Relaxed crystal structures

Tl2SbSe (P4/mmm), relaxed in r2SCAN+rVV10:
{"group": "P4/mmm", "cell": {"a": 4.307, "c": 6.022}, "sites": [["Tl", "1a", 0, 0, 0], ["Tl", "1d", 0.5, 0.5, 0.5], ["Sb", "1b", 0, 0, 0.5], ["Se", "1c", 0.5, 0.5, 0]]}

In2AsS (P4/mmm), relaxed in r2SCANh:
{"group": "P4/mmm", "cell": {"a": 3.99, "c": 5.582}, "sites": [["In", "1a", 0, 0, 0], ["In", "1d", 0.5, 0.5, 0.5], ["As", "1b", 0, 0, 0.5], ["S", "1c", 0.5, 0.5, 0]]}
